Relaxed structures from a DFT study of Mo(cyclo[C(CHCH3)CHCHCHCHCH]) adsorbed on Mo(110)

They can include metastable forms and reference structures, such as a clean host or a free molecule. Learned potentials proposed many of the starting structures, and made any amorphous part.

A slab (C8H9Mo65), relaxed in rev-vdW-DF2 with the first 32 atoms held:
82
Lattice="10.9074 0 0 -3.6358 10.2836 0 0 0 25" pbc="T T F"
Mo 0 0 6
Mo 2.727 0 6
Mo 5.454 0 6
Mo 8.181 0 6
Mo -0.909 2.571 6
Mo 1.818 2.571 6
Mo 4.545 2.571 6
Mo 7.272 2.571 6
Mo -1.818 5.142 6
Mo 0.909 5.142 6
Mo 3.636 5.142 6
Mo 6.363 5.142 6
Mo -2.727 7.713 6
Mo 0 7.713 6
Mo 2.727 7.713 6
Mo 5.454 7.713 6
Mo 0.909 1.285 8.226
Mo 3.636 1.285 8.226
Mo 6.363 1.285 8.226
Mo 9.089 1.285 8.226
Mo 0 3.856 8.226
Mo 2.727 3.856 8.226
Mo 5.454 3.856 8.226
Mo 8.181 3.856 8.226
Mo -0.909 6.427 8.226
Mo 1.818 6.427 8.226
Mo 4.545 6.427 8.226
Mo 7.272 6.427 8.226
Mo -1.818 8.998 8.226
Mo 0.909 8.998 8.226
Mo 3.636 8.998 8.226
Mo 6.363 8.998 8.226
Mo 8.184 0.012 10.447
Mo 6.366 5.175 10.44
Mo 2.74 7.715 10.447
Mo -0.919 10.26 10.429
Mo 10.902 0 10.479
Mo -0.909 2.571 10.466
Mo 1.816 2.551 10.466
Mo 4.527 2.58 10.454
Mo 7.277 2.577 10.462
Mo -1.804 5.139 10.456
Mo 0.925 5.119 10.46
Mo 3.632 5.148 10.48
Mo -2.723 7.714 10.457
Mo 0.016 7.698 10.463
Mo 5.449 7.739 10.454
Mo 1.826 10.27 10.473
Mo 0.886 1.287 12.609
Mo 3.626 1.26 12.63
Mo 6.395 1.285 12.636
Mo 9.066 1.293 12.619
Mo 8.219 3.839 12.631
Mo -0.015 3.857 12.599
Mo 5.497 3.854 12.635
Mo -0.931 6.416 12.597
Mo 7.299 6.407 12.571
Mo -1.798 8.989 12.589
Mo 0.854 8.999 12.611
Mo 6.376 9.012 12.589
Mo 1.813 6.438 12.668
Mo 4.605 6.454 12.713
Mo 3.64 8.98 12.706
Mo 2.718 3.86 12.783
Mo 4.411 2.705 14.431
C 1.973 8.082 14.609
C 2.959 5.798 14.871
C 4.287 6.416 14.916
C 1.798 6.649 14.863
C 4.404 7.858 14.938
H 1.084 8.703 14.872
C 3.262 8.708 14.895
C 2.786 4.353 15.148
H 1.715 4.109 15.239
H 5.112 5.841 15.342
H 0.869 6.288 15.31
H 5.354 8.275 15.288
H 3.299 9.7 15.349
C 3.475 3.836 16.429
H 4.597 3.751 16.387
H 3.065 2.859 16.738
H 3.314 4.541 17.264

A slab (C8H9Mo65), relaxed in rev-vdW-DF2 with the first 32 atoms held:
82
Lattice="10.9074 0 0 -3.6358 10.2836 0 0 0 25" pbc="T T F"
Mo 0 0 6
Mo 2.727 0 6
Mo 5.454 0 6
Mo 8.181 0 6
Mo -0.909 2.571 6
Mo 1.818 2.571 6
Mo 4.545 2.571 6
Mo 7.272 2.571 6
Mo -1.818 5.142 6
Mo 0.909 5.142 6
Mo 3.636 5.142 6
Mo 6.363 5.142 6
Mo -2.727 7.713 6
Mo 0 7.713 6
Mo 2.727 7.713 6
Mo 5.454 7.713 6
Mo 0.909 1.285 8.226
Mo 3.636 1.285 8.226
Mo 6.363 1.285 8.226
Mo 9.089 1.285 8.226
Mo 0 3.856 8.226
Mo 2.727 3.856 8.226
Mo 5.454 3.856 8.226
Mo 8.181 3.856 8.226
Mo -0.909 6.427 8.226
Mo 1.818 6.427 8.226
Mo 4.545 6.427 8.226
Mo 7.272 6.427 8.226
Mo -1.818 8.998 8.226
Mo 0.909 8.998 8.226
Mo 3.636 8.998 8.226
Mo 6.363 8.998 8.226
Mo 9.992 2.526 10.432
Mo 4.543 2.594 10.446
Mo 0.923 5.144 10.44
Mo 2.734 7.727 10.447
Mo 2.705 0.001 10.452
Mo 5.437 0.018 10.473
Mo 1.816 2.566 10.474
Mo 7.264 2.573 10.464
Mo 3.64 5.142 10.473
Mo 6.369 5.143 10.472
Mo 9.085 5.127 10.459
Mo -2.715 7.707 10.476
Mo 0.004 7.723 10.455
Mo 5.461 7.706 10.474
Mo 4.539 10.278 10.459
Mo 7.274 10.265 10.451
Mo 6.411 1.257 12.594
Mo 9.076 1.282 12.577
Mo -0.049 3.842 12.598
Mo 5.459 3.841 12.625
Mo 8.143 3.871 12.622
Mo 4.578 6.441 12.61
Mo 7.301 6.433 12.63
Mo 1.855 6.461 12.625
Mo -1.786 9.001 12.626
Mo 0.931 8.983 12.595
Mo 3.646 8.985 12.604
Mo 6.36 9.009 12.592
Mo 0.91 1.28 12.72
Mo 3.642 1.312 12.689
Mo 2.731 3.892 12.731
Mo -0.902 6.456 12.66
Mo 0.743 5.067 14.457
C 2.283 0.745 14.731
C 3.703 2.795 14.666
C 3.623 1.328 14.83
C 1.096 1.555 14.993
H 4.681 3.221 14.959
H -1.421 9.966 15.019
C 2.55 3.6 15.132
H 4.397 0.809 15.401
H 0.244 1.023 15.424
C 1.313 2.91 15.479
H 9.435 2.626 15.682
H 2.833 4.454 15.77
C 0.352 3.647 16.208
C -1.004 3.107 16.556
H 9.231 3.909 16.891
H 0.764 4.418 16.885
H 9.957 2.356 17.366

A slab (C8H9Mo65), relaxed in rev-vdW-DF2 with the first 32 atoms held:
82
Lattice="10.9074 0 0 -3.6358 10.2836 0 0 0 25" pbc="T T F"
Mo 0 0 6
Mo 2.727 0 6
Mo 5.454 0 6
Mo 8.181 0 6
Mo -0.909 2.571 6
Mo 1.818 2.571 6
Mo 4.545 2.571 6
Mo 7.272 2.571 6
Mo -1.818 5.142 6
Mo 0.909 5.142 6
Mo 3.636 5.142 6
Mo 6.363 5.142 6
Mo -2.727 7.713 6
Mo 0 7.713 6
Mo 2.727 7.713 6
Mo 5.454 7.713 6
Mo 0.909 1.285 8.226
Mo 3.636 1.285 8.226
Mo 6.363 1.285 8.226
Mo 9.089 1.285 8.226
Mo 0 3.856 8.226
Mo 2.727 3.856 8.226
Mo 5.454 3.856 8.226
Mo 8.181 3.856 8.226
Mo -0.909 6.427 8.226
Mo 1.818 6.427 8.226
Mo 4.545 6.427 8.226
Mo 7.272 6.427 8.226
Mo -1.818 8.998 8.226
Mo 0.909 8.998 8.226
Mo 3.636 8.998 8.226
Mo 6.363 8.998 8.226
Mo 2.726 0.024 10.449
Mo 6.361 5.119 10.447
Mo 0.899 5.154 10.445
Mo -2.711 7.725 10.445
Mo 2.756 7.72 10.439
Mo 5.457 0.005 10.473
Mo 1.813 2.567 10.46
Mo 4.536 2.574 10.473
Mo 7.276 2.557 10.469
Mo 9.987 2.555 10.454
Mo 9.076 5.144 10.485
Mo 3.63 5.151 10.462
Mo 0.006 7.724 10.463
Mo 5.478 7.702 10.474
Mo -3.636 10.282 10.471
Mo 4.557 10.279 10.468
Mo 0.921 1.251 12.618
Mo 3.613 1.315 12.609
Mo 6.385 1.276 12.608
Mo 9.081 1.288 12.609
Mo -0.028 3.82 12.58
Mo 5.399 3.83 12.561
Mo 1.827 6.442 12.649
Mo 4.527 6.394 12.632
Mo -1.812 9.019 12.617
Mo 0.934 9.044 12.576
Mo 3.656 8.969 12.588
Mo 6.332 8.977 12.643
Mo 8.187 3.846 12.67
Mo 2.687 3.856 12.674
Mo 7.228 6.371 12.681
Mo -0.87 6.539 12.736
Mo 0.607 5.338 14.483
C 7.525 7.67 14.611
C -1.889 7.774 14.617
C 7.804 5.214 14.716
C 6.911 6.382 14.839
H -1.524 8.772 14.94
H 7.315 4.268 15.009
H 6.959 8.561 14.956
H 0.762 8.774 15.22
C -1.742 5.381 15.294
H 5.926 6.306 15.307
C -1.162 6.684 15.328
C 0.091 6.867 16.016
H -1.454 4.653 16.063
C 0.724 8.219 16.179
H 1.761 8.133 16.531
H 0.219 6.19 16.882
H 0.171 8.856 16.896

A slab (C8H9Mo65), relaxed in rev-vdW-DF2 with the first 32 atoms held:
82
Lattice="10.9074 0 0 -3.6358 10.2836 0 0 0 25" pbc="T T F"
Mo 0 0 6
Mo 2.727 0 6
Mo 5.454 0 6
Mo 8.181 0 6
Mo -0.909 2.571 6
Mo 1.818 2.571 6
Mo 4.545 2.571 6
Mo 7.272 2.571 6
Mo -1.818 5.142 6
Mo 0.909 5.142 6
Mo 3.636 5.142 6
Mo 6.363 5.142 6
Mo -2.727 7.713 6
Mo 0 7.713 6
Mo 2.727 7.713 6
Mo 5.454 7.713 6
Mo 0.909 1.285 8.226
Mo 3.636 1.285 8.226
Mo 6.363 1.285 8.226
Mo 9.089 1.285 8.226
Mo 0 3.856 8.226
Mo 2.727 3.856 8.226
Mo 5.454 3.856 8.226
Mo 8.181 3.856 8.226
Mo -0.909 6.427 8.226
Mo 1.818 6.427 8.226
Mo 4.545 6.427 8.226
Mo 7.272 6.427 8.226
Mo -1.818 8.998 8.226
Mo 0.909 8.998 8.226
Mo 3.636 8.998 8.226
Mo 6.363 8.998 8.226
Mo 7.292 2.609 10.422
Mo 0.9 5.13 10.44
Mo 6.358 5.15 10.445
Mo -0.011 7.692 10.441
Mo 8.188 0.014 10.456
Mo 10.902 0.001 10.46
Mo -0.899 2.567 10.466
Mo 1.822 2.57 10.46
Mo 4.556 2.578 10.459
Mo 3.627 5.144 10.462
Mo -1.814 5.155 10.468
Mo 2.723 7.726 10.474
Mo 5.432 7.724 10.485
Mo 8.166 7.712 10.462
Mo -0.905 10.264 10.475
Mo 1.81 10.256 10.466
Mo 6.439 1.331 12.537
Mo 0.873 1.288 12.633
Mo 9.138 1.272 12.629
Mo 0.002 3.838 12.582
Mo 2.723 3.841 12.603
Mo 5.438 3.848 12.636
Mo 8.155 3.86 12.568
Mo -0.928 6.441 12.6
Mo 1.774 6.441 12.616
Mo 4.631 6.382 12.621
Mo 7.271 6.427 12.614
Mo -1.851 9.01 12.596
Mo 6.348 9.006 12.606
Mo 3.544 1.341 12.659
Mo 0.869 8.985 12.766
Mo 3.611 8.998 12.805
Mo 5.34 0.366 14.459
C 3.592 7.163 14.619
H 4.537 6.553 14.739
C 2.349 6.402 14.757
C 1.135 7.186 14.789
H 0.221 6.662 15.102
H 2.385 5.407 15.211
C 3.692 8.498 15.155
C 1.219 8.574 15.332
H 4.673 8.859 15.475
C 2.514 9.067 15.793
H 0.342 8.847 15.929
H 4.259 1.073 16.225
C 6.2 0.013 16.507
H 7.173 0.438 16.757
C 4.964 0.669 17.041
H 5.213 1.551 17.642
H 0.671 10.282 17.618

A slab (C8H9Mo65), relaxed in rev-vdW-DF2 with the first 32 atoms held:
82
Lattice="10.9074 0 0 -3.6358 10.2836 0 0 0 25" pbc="T T F"
Mo 0 0 6
Mo 2.727 0 6
Mo 5.454 0 6
Mo 8.181 0 6
Mo -0.909 2.571 6
Mo 1.818 2.571 6
Mo 4.545 2.571 6
Mo 7.272 2.571 6
Mo -1.818 5.142 6
Mo 0.909 5.142 6
Mo 3.636 5.142 6
Mo 6.363 5.142 6
Mo -2.727 7.713 6
Mo 0 7.713 6
Mo 2.727 7.713 6
Mo 5.454 7.713 6
Mo 0.909 1.285 8.226
Mo 3.636 1.285 8.226
Mo 6.363 1.285 8.226
Mo 9.089 1.285 8.226
Mo 0 3.856 8.226
Mo 2.727 3.856 8.226
Mo 5.454 3.856 8.226
Mo 8.181 3.856 8.226
Mo -0.909 6.427 8.226
Mo 1.818 6.427 8.226
Mo 4.545 6.427 8.226
Mo 7.272 6.427 8.226
Mo -1.818 8.998 8.226
Mo 0.909 8.998 8.226
Mo 3.636 8.998 8.226
Mo 6.363 8.998 8.226
Mo 0.021 0.04 10.445
Mo 4.535 2.562 10.446
Mo 3.641 5.109 10.436
Mo 5.438 7.715 10.437
Mo -0.909 10.275 10.448
Mo 5.448 0.002 10.478
Mo 8.19 0.005 10.456
Mo 1.821 2.559 10.454
Mo 7.259 2.577 10.465
Mo 9.99 2.583 10.454
Mo 0.915 5.134 10.473
Mo 9.075 5.149 10.463
Mo 6.346 5.163 10.462
Mo -2.72 7.72 10.468
Mo -0.002 7.715 10.453
Mo 2.738 7.688 10.469
Mo 6.427 1.249 12.628
Mo 0.883 1.284 12.569
Mo 9.055 1.297 12.634
Mo -0.04 3.867 12.594
Mo 8.192 3.871 12.605
Mo -0.953 6.439 12.617
Mo 1.766 6.466 12.589
Mo -1.773 8.983 12.617
Mo 0.905 8.996 12.605
Mo 6.405 9.042 12.578
Mo 3.623 1.324 12.691
Mo 5.47 3.817 12.663
Mo 2.679 3.876 12.694
Mo 4.51 6.386 12.73
Mo 7.259 6.469 12.659
Mo 3.622 9.007 12.707
Mo 5.266 7.94 14.443
C 5.254 2.211 14.614
C 5.416 3.648 14.849
C 4.245 4.495 14.843
C 3.966 1.581 14.879
H 6.142 1.597 14.891
C 2.815 2.424 14.879
C 2.922 3.873 14.891
H 1.865 2.003 15.224
C 4.407 5.938 15.173
H 6.332 4.018 15.317
H 3.923 0.597 15.351
H 2.106 4.422 15.364
H 2.318 6.518 15.527
H 5.394 6.02 15.697
C 3.304 6.578 16.013
H 3.471 7.668 16.168
H 3.244 6.122 17.019

A slab (C8H9Mo65), relaxed in rev-vdW-DF2 with the first 32 atoms held:
82
Lattice="10.9074 0 0 -3.6358 10.2836 0 0 0 25" pbc="T T F"
Mo 0 0 6
Mo 2.727 0 6
Mo 5.454 0 6
Mo 8.181 0 6
Mo -0.909 2.571 6
Mo 1.818 2.571 6
Mo 4.545 2.571 6
Mo 7.272 2.571 6
Mo -1.818 5.142 6
Mo 0.909 5.142 6
Mo 3.636 5.142 6
Mo 6.363 5.142 6
Mo -2.727 7.713 6
Mo 0 7.713 6
Mo 2.727 7.713 6
Mo 5.454 7.713 6
Mo 0.909 1.285 8.226
Mo 3.636 1.285 8.226
Mo 6.363 1.285 8.226
Mo 9.089 1.285 8.226
Mo 0 3.856 8.226
Mo 2.727 3.856 8.226
Mo 5.454 3.856 8.226
Mo 8.181 3.856 8.226
Mo -0.909 6.427 8.226
Mo 1.818 6.427 8.226
Mo 4.545 6.427 8.226
Mo 7.272 6.427 8.226
Mo -1.818 8.998 8.226
Mo 0.909 8.998 8.226
Mo 3.636 8.998 8.226
Mo 6.363 8.998 8.226
Mo 1.807 2.579 10.45
Mo 3.663 5.151 10.435
Mo 7.26 10.257 10.427
Mo 5.459 0.002 10.477
Mo 8.181 0.001 10.469
Mo 4.55 2.579 10.472
Mo 7.255 2.568 10.451
Mo 9.98 2.574 10.473
Mo -1.806 5.14 10.458
Mo 6.38 5.127 10.478
Mo 0.914 5.156 10.467
Mo -2.715 7.7 10.473
Mo 0.01 7.719 10.45
Mo 2.723 7.716 10.473
Mo 5.452 7.718 10.459
Mo -0.909 10.268 10.469
Mo 9.111 1.246 12.596
Mo 0.938 1.266 12.637
Mo 6.353 1.257 12.614
Mo 2.73 3.825 12.644
Mo 4.545 6.438 12.563
Mo 1.828 6.452 12.6
Mo 7.228 6.479 12.594
Mo -1.785 8.998 12.613
Mo 0.907 9.008 12.624
Mo 3.646 9 12.614
Mo 6.381 9.01 12.597
Mo 3.666 1.244 12.654
Mo 8.179 3.835 12.703
Mo 5.479 3.857 12.7
Mo -0.904 6.396 12.707
Mo 0.006 3.866 12.769
Mo 1.773 2.584 14.449
H 4.797 4.478 14.516
C 8.289 5.535 14.616
C 6.837 3.432 14.719
C 9.336 3.297 14.815
H 7.39 6.162 14.831
C 8.14 4.099 14.851
C -0.16 5.372 14.879
C -1.342 6.186 14.888
H 6.9 2.372 15.011
C -0.236 3.905 14.96
H 9.249 2.248 15.13
H 0.767 5.823 15.248
C 5.596 4.095 15.264
H -1.324 7.162 15.374
H 0.386 3.458 15.798
H 5.817 5.009 15.836
H 5.022 3.39 15.882
